Relaxed surfaces of Th2SnO5 (P-3m1)

Miller indices refer to the conventional cell with roughly a = 3.9 Å, c = 18.6 Å. A slab's termination, or an adsorbate's site, needn't be the most stable one. Unless it was free, the lattice is the bulk crystal's, which may come from another functional.

A (0001) slab (10 O, 2 Sn and 4 Th atoms), relaxed in r2SCAN:
16
Lattice="3.9464 0 0 -1.9732 3.4177 0 0 0 31.3085" pbc="T T F"
Sn 0 2.278 7.814
O 0 0 8.386
O 0 2.278 9.96
Th 0 0 10.779
O 1.973 1.139 11.591
O 0 0 13.221
Th 1.973 1.139 14.032
O 0 2.278 14.846
O 1.973 1.139 16.463
Th 0 2.278 17.276
O 0 0 18.088
O 0 2.278 19.717
Th 0 0 20.53
O 1.973 1.139 21.348
O 0 0 22.923
Sn 1.973 1.139 23.495

A (10-11) slab (40 O, 8 Sn and 16 Th atoms), relaxed in r2SCAN:
64
Lattice="3.9464 0 0 1.9732 18.8739 0 0 0 29.2459" pbc="T T F"
O 3.946 4.984 7.857
Sn 3.946 7.029 8.217
O 1.973 1.771 8.408
Th 1.972 4.051 8.849
O 1.972 17.33 8.906
O 1.973 6.503 9.227
Th 3.945 0.761 9.366
O 3.947 14.009 9.388
O 3.945 3.123 9.844
Th 3.947 16.318 9.845
O 1.975 10.719 9.977
Th 1.975 12.992 10.314
O 3.946 18.674 10.34
Sn 3.948 9.913 10.701
O 1.974 15.341 10.829
O 1.972 4.526 11.166
O 3.948 11.984 11.299
Sn 1.972 6.651 11.626
O 3.946 1.147 11.718
Th 3.945 3.552 12.211
O 3.947 16.664 12.207
O 3.945 5.893 12.57
Th 1.973 0.162 12.707
O 1.974 13.285 12.688
O 1.972 2.553 13.169
O 3.946 9.889 13.175
Th 1.974 15.654 13.187
Th 3.947 12.253 13.644
O 1.973 18.025 13.662
Sn 1.976 9.153 14.14
O 3.947 14.639 14.146
O 3.946 3.922 14.621
O 1.974 11.239 14.625
O 1.973 0.522 15.1
Sn 3.944 6.008 15.106
Th 1.972 2.908 15.602
O 1.973 16.009 15.584
O 1.973 5.272 16.071
O 3.947 12.608 16.077
Th 1.973 18.38 16.059
Th 3.947 14.998 16.539
O 3.945 1.876 16.558
O 1.974 9.268 16.676
Th 1.975 11.609 17.035
O 3.946 17.371 17.039
O 1.974 14.014 17.528
Sn 3.948 8.51 17.619
O 1.972 3.177 17.947
O 3.947 10.635 18.08
O 1.973 18.693 18.417
Sn 1.971 5.248 18.545
Th 3.945 2.168 18.932
O 3.947 15.361 18.906
O 3.945 4.442 19.269
O 1.974 12.038 19.401
Th 3.945 17.717 19.401
O 1.973 1.151 19.858
Th 1.974 14.4 19.88
O 3.946 8.658 20.019
O 1.975 16.704 20.34
Th 3.947 11.11 20.397
O 3.947 13.389 20.838
Sn 1.973 8.131 21.029
O 1.974 10.177 21.389

A (10-13) slab (40 O, 8 Sn and 16 Th atoms), relaxed in r2SCAN:
64
Lattice="3.9464 0 0 1.9732 21.2054 0 0 0 28.6462" pbc="T T F"
O 3.946 10.481 7.551
Sn 1.973 9.458 7.947
O 1.973 13.59 8.382
Th 3.946 12.338 8.887
O 3.946 16.86 9.057
O 1.973 10.977 9.417
Th 1.973 15.595 9.604
O 1.973 20.128 9.715
O 3.946 14.34 10.188
O 1.973 2.125 10.302
Th 3.946 18.855 10.275
O 1.973 8.333 10.699
Th 3.946 0.907 10.902
O 1.973 17.622 10.868
Sn 3.946 7.355 11.216
O 3.946 11.743 11.2
Sn 1.973 3.926 11.345
O 3.946 20.905 11.527
Th 1.973 10.418 11.756
O 1.973 15.089 11.936
O 3.946 3.064 12.135
O 3.946 9.172 12.39
Th 3.946 13.795 12.506
O 3.946 18.407 12.618
O 1.973 12.518 13.056
O 3.946 0.561 13.249
Th 1.973 17.144 13.222
O 3.946 6.577 13.65
O 3.946 15.869 13.769
Th 3.946 20.484 13.899
O 1.973 9.958 14.192
Sn 1.973 5.593 14.282
Sn 3.946 2.393 14.364
O 1.973 19.232 14.454
Th 3.946 8.707 14.747
O 3.946 13.322 14.877
O 1.973 1.409 14.996
O 1.973 7.424 15.397
Th 1.973 12.047 15.424
O 1.973 16.673 15.591
O 3.946 10.783 16.028
Th 3.946 15.395 16.14
O 3.946 20.019 16.256
O 1.973 4.921 16.511
O 1.973 14.102 16.71
Th 1.973 18.773 16.89
O 3.946 8.286 17.119
Sn 3.946 4.059 17.301
Sn 1.973 0.631 17.43
O 3.946 17.447 17.447
Th 1.973 7.079 17.744
O 1.973 11.569 17.778
O 1.973 20.858 17.947
O 3.946 5.86 18.344
Th 3.946 10.336 18.371
O 3.946 14.85 18.458
O 1.973 9.063 18.931
Th 1.973 13.596 19.042
O 1.973 18.213 19.23
O 3.946 12.331 19.59
Th 3.946 16.853 19.759
O 1.973 15.601 20.264
Sn 1.973 19.733 20.7
O 3.946 18.709 21.095
